Relaxed structures: Fd-3m MgAl2O4(100) on Fm-3m BaO(100)

1 cell of MgAl2O4(100) on 2 of BaO(100), with [01-1] along [001]; the film is strained by −3.2% and −3.2% in the plane and +3.5% along its normal. The learned potential PET-MAD placed the film on the substrate, for up to three pairs of terminations. DFT then relaxed up to 6 Å on each side of the interface, with the rest of the substrate held and the rest of the film rigid, and the same atoms of each slab alone.

The interface (18 Al, 14 Ba, 9 Mg and 50 O atoms), relaxed in r2SCAN+rVV10:
91
Lattice="3.9007 3.9007 0 -3.9007 3.9007 0 0 0 51.2" pbc="T T F"
Ba -0.001 3.9 6.542
Ba 3.9 3.9 6.542
O -1.955 5.843 6.681
O 1.946 5.843 6.681
O -0.007 3.905 9.214
O 3.893 3.905 9.214
Ba -1.947 1.954 9.272
Ba 1.953 1.954 9.272
Ba 0 0 12.052
O -1.95 1.95 12.052
O 1.95 1.95 12.052
Ba 0 3.901 12.052
O 0 0 14.81
Ba -1.95 1.95 14.81
Ba 1.95 1.95 14.81
O 0 3.901 14.81
Ba 0 0 17.569
O -1.95 1.95 17.569
O 1.95 1.95 17.569
Ba 0 3.901 17.569
O 0.017 0.049 20.315
O -0.052 3.855 20.337
Ba 1.95 5.825 20.281
Ba -1.931 5.856 20.336
O 2.043 2.181 22.841
Ba -3.831 3.881 23.104
Ba -0.043 3.778 23.232
O 1.724 5.928 23.652
O -0.094 1.487 25.172
Al 2.093 5.386 25.319
O 0.657 4.421 25.654
Mg 0.968 2.474 26.387
O 2.098 5.537 27.276
O 0.266 7.088 27.341
Al 0.181 5.244 27.397
O -1.724 5.22 27.519
Al -1.882 3.391 27.75
O 0.031 3.411 27.818
Mg 3.138 4.368 28.467
O 0.061 5.282 29.455
O -1.75 3.538 29.56
Al -1.778 5.41 29.635
Al 0.163 3.425 29.652
O 0.241 1.546 29.778
O 2.05 3.364 29.761
Mg 1.096 6.319 30.683
O 0.249 3.353 31.57
O -1.86 5.469 31.571
Al 0.169 1.486 31.721
Al 2.12 3.436 31.722
O 2.199 5.304 31.874
O 0.091 7.42 31.874
Mg -0.807 4.41 32.764
O 0.086 1.406 33.657
O 2.201 3.514 33.658
Al 2.118 5.385 33.809
Al 0.168 7.335 33.808
O -1.865 3.356 33.959
O 0.25 5.465 33.959
Mg 1.143 2.459 34.852
O 2.041 5.469 35.744
O 0.249 7.254 35.743
Al -1.781 3.436 35.895
Al 0.169 5.386 35.894
O 0.091 3.519 36.046
O -1.702 5.304 36.046
Mg 3.094 4.41 36.937
O -1.7 3.514 37.83
O 0.086 5.306 37.829
Al 0.168 3.435 37.981
Al -1.783 5.385 37.981
O 0.25 1.564 38.131
O 2.036 3.356 38.132
Mg 1.098 6.398 39.019
O 0.242 3.354 39.911
O -1.859 5.462 39.925
Al 0.193 1.482 40.048
Al 2.117 3.442 40.063
O 2.236 5.363 40.156
O 0.075 7.455 40.248
Mg -0.912 4.304 41.139
O 2.105 3.576 41.918
Al 2.089 5.465 41.97
O 0.02 1.43 42.233
O 0.267 5.368 42.261
Al 0.032 7.335 42.339
O -2.027 3.313 42.38
Mg 1.191 2.669 43.425
Al -0.131 5.173 44.009
O -0.746 6.751 44.069
O 0.27 3.729 44.671

The strained slab of Fd-3m MgAl2O4(100) alone (18 Al, 9 Mg and 36 O atoms), relaxed in r2SCAN+rVV10:
63
Lattice="3.9007 3.9007 0 -3.9007 3.9007 0 0 0 33.6" pbc="T T F"
O -0.136 1.571 6.978
O 0.729 4.49 7.579
Al 2.299 5.114 7.609
Mg 0.925 2.507 8.206
Al 0.16 5.249 9.306
O 0.288 7.087 9.267
O -1.738 5.242 9.433
O 2.129 5.485 9.375
Al -1.868 3.405 9.679
O 0.022 3.42 9.727
Mg 3.194 4.31 10.495
O 0.047 5.289 11.399
O -1.76 3.548 11.494
Al 0.159 3.433 11.584
Al -1.783 5.412 11.592
O 0.243 1.558 11.736
O 2.04 3.362 11.722
Mg 1.1 6.316 12.63
O 0.245 3.355 13.521
O -1.864 5.471 13.522
Al 0.166 1.487 13.672
Al 2.116 3.438 13.673
O 2.195 5.305 13.824
O 0.088 7.422 13.825
Mg -0.811 4.411 14.715
O 0.082 1.407 15.607
O 2.197 3.516 15.608
Al 2.114 5.387 15.759
Al 0.165 7.337 15.759
O -1.868 3.357 15.91
O 0.247 5.466 15.909
Mg 1.139 2.461 16.803
O 2.037 5.471 17.694
O 0.245 7.256 17.693
Al -1.785 3.438 17.845
Al 0.166 5.388 17.844
O 0.088 3.521 17.997
O -1.705 5.305 17.997
Mg 3.09 4.411 18.887
O -1.703 3.516 19.781
O 0.082 5.308 19.779
Al 0.164 3.436 19.931
Al -1.786 5.387 19.932
O 0.247 1.566 20.082
O 2.032 3.357 20.082
Mg 1.095 6.4 20.969
O 0.238 3.356 21.862
O -1.862 5.464 21.875
Al 0.189 1.483 21.999
Al 2.113 3.444 22.014
O 2.232 5.365 22.107
O 0.071 7.457 22.198
Mg -0.915 4.305 23.09
O 2.101 3.577 23.869
Al 2.085 5.466 23.921
O 0.016 1.432 24.184
O 0.263 5.369 24.211
O -2.031 3.315 24.331
Al 0.029 7.336 24.29
Mg 1.188 2.671 25.375
Al -0.135 5.175 25.96
O -0.75 6.752 26.019
O 0.266 3.73 26.622
